Relaxed structures from a DFT study of S substituting for Mo at the (112)[1-10] symmetric tilt grain boundary in C11b MoSi2

They can include metastable forms and reference structures, such as a clean host or a free molecule. Learned potentials proposed many of the starting structures, and made any amorphous part.

A slab (Mo55SSi112), relaxed in r2SCAN with the first 20 atoms held:
168
Lattice="9.056 0 0 4.528 9.0347 0 0 0 40.27" pbc="T T F"
Si 5.659 2.78 17.809
Si 10.187 2.78 17.809
Si 5.659 7.297 17.809
Si 10.187 7.297 17.809
Si 3.395 4.061 18.023
Si 7.923 4.061 18.023
Si 7.923 8.578 18.023
Si 12.451 8.578 18.023
Mo 1.131 0.563 19.155
Mo 5.659 0.563 19.155
Mo 5.659 5.081 19.155
Mo 10.187 5.081 19.155
Si 3.395 4.065 20.284
Si 7.923 4.065 20.284
Si 7.923 8.582 20.284
Si 12.451 8.582 20.284
Si 5.659 2.782 20.499
Si 10.187 2.782 20.499
Si 5.659 7.3 20.499
Si 10.187 7.3 20.499
Si 3.394 2.139 6.498
Si 7.922 2.139 6.498
Si 3.394 6.657 6.498
Si 7.922 6.657 6.498
Mo 5.658 2.81 7.292
Mo 10.186 2.81 7.292
Mo 5.658 7.327 7.292
Mo 10.186 7.327 7.292
Si 3.394 3.994 7.931
Si 7.922 3.994 7.931
Si 7.922 8.511 7.931
Si 12.45 8.511 7.931
Si 1.13 0.598 8.425
Si 5.658 0.598 8.425
Si 5.658 5.115 8.425
Si 10.186 5.115 8.425
Mo 3.394 1.732 9.191
Mo 7.922 1.732 9.191
Mo 3.394 6.25 9.191
Mo 7.922 6.25 9.191
Si 5.658 2.846 9.805
Si 10.186 2.846 9.805
Si 5.658 7.364 9.805
Si 10.186 7.364 9.805
Si 3.394 3.994 10.47
Si 7.922 3.994 10.47
Si 7.922 8.511 10.47
Si 12.45 8.511 10.47
Mo 1.13 0.601 11.131
Mo 5.658 0.601 11.131
Mo 5.658 5.119 11.131
Mo 10.186 5.119 11.131
Si 3.394 1.725 11.763
Si 7.922 1.725 11.763
Si 3.394 6.243 11.763
Si 7.922 6.243 11.763
Si 5.658 2.868 12.448
Si 10.186 2.868 12.448
Si 5.658 7.386 12.448
Si 10.186 7.386 12.448
Mo 3.394 3.997 13.074
Mo 7.922 3.997 13.074
Mo 7.922 8.515 13.074
Mo 12.45 8.515 13.074
Si 1.13 0.598 13.729
Si 5.658 0.598 13.729
Si 5.658 5.115 13.729
Si 10.186 5.115 13.729
Si 3.394 1.743 14.412
Si 7.923 1.743 14.412
Si 3.395 6.261 14.412
Si 7.923 6.261 14.412
Mo 5.658 2.867 15.065
Mo 10.186 2.867 15.065
Mo 5.659 7.384 15.065
Mo 10.187 7.384 15.065
Si 3.395 4.002 15.598
Si 7.923 4.002 15.598
Si 7.923 8.519 15.598
Si 12.451 8.519 15.598
Si 1.131 0.605 16.401
Si 5.659 0.605 16.401
Si 5.659 5.122 16.401
Si 10.187 5.122 16.401
Mo 3.395 1.738 16.956
Mo 7.923 1.738 16.956
Mo 3.395 6.256 16.956
Mo 7.923 6.256 16.956
Mo 3.395 1.742 21.356
Mo 7.923 1.742 21.356
Mo 3.395 6.259 21.357
Mo 7.923 6.259 21.355
Si 1.131 0.607 21.902
Si 5.659 0.607 21.903
Si 5.659 5.124 21.902
Si 10.187 5.125 21.903
Si 3.394 4.004 22.71
Si 7.923 4.004 22.709
Si 7.923 8.522 22.709
Si 12.451 8.521 22.709
Mo 5.658 2.87 23.248
Mo 10.187 2.869 23.249
Mo 5.659 7.387 23.246
Mo 10.186 7.386 23.248
Si 3.395 1.749 23.896
Si 7.922 1.748 23.895
Si 3.394 6.266 23.897
Si 7.923 6.265 23.894
Si 1.13 0.603 24.576
Si 5.659 0.602 24.576
Si 5.658 5.118 24.574
Si 10.187 5.118 24.578
Mo 3.394 4.002 25.245
Mo 7.923 4.001 25.24
Mo 7.923 8.52 25.239
Mo 12.449 8.519 25.237
Si 5.658 2.881 25.864
Si 10.187 2.882 25.863
Si 5.657 7.4 25.854
Si 10.188 7.4 25.863
Si 3.394 1.73 26.542
Si 7.921 1.73 26.535
Si 3.395 6.248 26.542
Si 7.923 6.249 26.533
Mo 1.125 0.618 27.178
Mo 5.663 0.617 27.184
Mo 5.661 5.129 27.176
Mo 10.185 5.125 27.191
Si 3.396 4.014 27.846
Si 7.922 4.006 27.827
Si 7.924 8.533 27.831
Si 12.449 8.528 27.833
Si 5.654 2.866 28.531
Si 10.192 2.857 28.512
Si 5.658 7.384 28.47
Si 10.189 7.371 28.499
Mo 3.392 1.738 29.141
Mo 7.932 6.248 29.114
Mo 3.392 6.251 29.132
Mo 7.918 1.747 29.151
Si 5.653 0.605 29.807
Si 1.135 0.651 29.837
Si 10.196 5.135 29.849
Si 5.666 5.162 29.813
Si 3.467 3.987 30.45
Si 7.916 3.997 30.435
Si 7.919 8.474 30.442
Si 12.436 8.505 30.466
Mo 5.644 7.43 31.005
Mo 5.635 2.844 31.107
Mo 10.192 7.342 31.094
Mo 10.226 2.918 31.178
Si 3.388 1.617 31.722
Si 8.036 1.7 31.688
Si 7.778 6.262 31.746
Si 3.465 6.332 31.771
Si 5.526 0.506 32.393
Si 5.558 5.149 32.401
Si 9.885 5.26 32.622
Si 1.141 0.595 32.669
Mo 7.781 3.968 32.905
Mo 7.879 8.384 32.96
Mo 12.41 8.523 32.985
S 2.455 3.863 33.247
Si 5.549 7.336 33.63
Si 6.979 1.801 33.805
Si 9.714 2.673 33.78
Si 10.155 7.512 33.755

A slab (Mo55SSi112), relaxed in r2SCAN with the first 20 atoms held:
168
Lattice="9.056 0 0 4.528 9.0347 0 0 0 40.27" pbc="T T F"
Si 5.659 2.78 17.809
Si 10.187 2.78 17.809
Si 5.659 7.297 17.809
Si 10.187 7.297 17.809
Si 3.395 4.061 18.023
Si 7.923 4.061 18.023
Si 7.923 8.578 18.023
Si 12.451 8.578 18.023
Mo 1.131 0.563 19.155
Mo 5.659 0.563 19.155
Mo 5.659 5.081 19.155
Mo 10.187 5.081 19.155
Si 3.395 4.065 20.284
Si 7.923 4.065 20.284
Si 7.923 8.582 20.284
Si 12.451 8.582 20.284
Si 5.659 2.782 20.499
Si 10.187 2.782 20.499
Si 5.659 7.3 20.499
Si 10.187 7.3 20.499
S 1.929 1.499 5.34
Si 3.544 2.009 6.549
Si 7.868 2.158 6.502
Si 3.392 6.597 6.522
Si 7.928 6.63 6.514
Mo 10.155 2.774 7.265
Mo 5.683 2.855 7.305
Mo 5.659 7.323 7.288
Mo 10.189 7.332 7.289
Si 3.405 3.994 7.886
Si 7.925 8.502 7.928
Si 12.449 8.498 7.919
Si 7.964 3.999 7.955
Si 5.684 0.607 8.415
Si 5.654 5.127 8.43
Si 10.198 5.117 8.409
Si 1.115 0.589 8.468
Mo 3.392 1.734 9.16
Mo 7.929 1.734 9.191
Mo 3.393 6.249 9.192
Mo 7.926 6.254 9.197
Si 5.661 2.85 9.807
Si 10.19 2.852 9.821
Si 5.66 7.359 9.807
Si 10.186 7.366 9.802
Si 3.4 3.999 10.46
Si 7.92 3.996 10.48
Si 7.926 8.513 10.47
Si 12.45 8.511 10.469
Mo 1.133 0.6 11.127
Mo 5.657 0.605 11.125
Mo 5.66 5.12 11.136
Mo 10.189 5.119 11.13
Si 3.395 1.722 11.761
Si 7.924 1.725 11.764
Si 3.395 6.243 11.765
Si 7.925 6.244 11.767
Si 5.659 2.869 12.449
Si 10.188 2.869 12.45
Si 10.188 7.388 12.448
Si 5.66 7.387 12.451
Mo 3.395 3.996 13.069
Mo 7.924 3.996 13.075
Mo 7.924 8.515 13.074
Mo 12.451 8.515 13.073
Si 1.131 0.597 13.731
Si 5.66 0.598 13.727
Si 5.659 5.115 13.731
Si 10.187 5.116 13.73
Si 3.396 1.743 14.412
Si 7.923 1.743 14.413
Si 3.395 6.261 14.412
Si 7.924 6.261 14.413
Mo 5.659 2.866 15.063
Mo 10.188 2.866 15.063
Mo 5.659 7.384 15.064
Mo 10.188 7.384 15.064
Si 3.395 4.001 15.597
Si 7.923 4.001 15.599
Si 7.924 8.519 15.598
Si 12.451 8.518 15.598
Si 1.131 0.605 16.403
Si 5.659 0.605 16.402
Si 5.659 5.122 16.403
Si 10.188 5.122 16.402
Mo 3.396 1.739 16.954
Mo 7.923 1.738 16.955
Mo 3.395 6.256 16.954
Mo 7.923 6.256 16.955
Mo 3.395 1.742 21.354
Mo 7.923 1.742 21.355
Mo 3.395 6.26 21.355
Mo 7.923 6.259 21.354
Si 1.13 0.607 21.903
Si 5.659 0.607 21.903
Si 5.659 5.125 21.903
Si 10.187 5.125 21.903
Si 3.394 4.006 22.71
Si 7.923 4.004 22.709
Si 7.923 8.522 22.708
Si 12.451 8.522 22.711
Mo 5.659 2.869 23.245
Mo 10.186 2.869 23.245
Mo 5.659 7.387 23.244
Mo 10.186 7.387 23.244
Si 3.394 1.749 23.893
Si 7.922 1.748 23.898
Si 3.394 6.268 23.9
Si 7.922 6.266 23.895
Si 1.129 0.601 24.575
Si 5.659 0.601 24.575
Si 5.658 5.119 24.572
Si 10.187 5.119 24.572
Mo 3.394 4.004 25.239
Mo 7.922 4.002 25.24
Mo 7.922 8.518 25.235
Mo 12.45 8.518 25.24
Si 5.658 2.881 25.858
Si 10.187 2.881 25.858
Si 5.656 7.4 25.861
Si 10.189 7.4 25.861
Si 3.394 1.73 26.532
Si 7.922 6.25 26.538
Si 7.922 1.733 26.553
Si 3.394 6.249 26.553
Mo 1.12 0.609 27.174
Mo 5.668 0.609 27.174
Mo 5.657 5.132 27.175
Mo 10.187 5.132 27.175
Si 7.922 4.008 27.835
Si 7.922 8.53 27.832
Si 12.45 8.53 27.85
Si 3.394 4.014 27.856
Si 5.648 2.858 28.49
Si 10.195 2.858 28.49
Si 5.656 7.38 28.504
Si 10.188 7.38 28.504
Mo 3.394 1.727 29.099
Mo 7.922 6.256 29.129
Mo 7.922 1.753 29.169
Mo 3.394 6.257 29.178
Si 1.126 0.609 29.805
Si 5.662 0.608 29.805
Si 5.661 5.14 29.79
Si 10.183 5.14 29.79
Si 7.922 8.487 30.449
Si 3.394 3.981 30.519
Si 7.921 3.999 30.46
Si 12.45 8.515 30.502
Mo 5.616 2.865 31.065
Mo 10.228 2.866 31.065
Mo 5.649 7.383 31.077
Mo 10.195 7.383 31.077
Si 3.395 1.681 31.657
Si 7.922 6.285 31.814
Si 7.922 1.783 31.897
Si 3.394 6.277 31.896
Si 5.61 5.07 32.329
Si 10.23 5.069 32.33
Si 1.165 0.673 32.421
Si 5.625 0.672 32.421
Mo 7.921 4.034 32.955
Mo 7.923 8.471 32.957
Mo 12.451 8.512 32.993
Si 5.821 3.01 33.651
Si 10.014 3.002 33.65
Si 5.66 7.781 33.758
Si 10.187 7.781 33.757
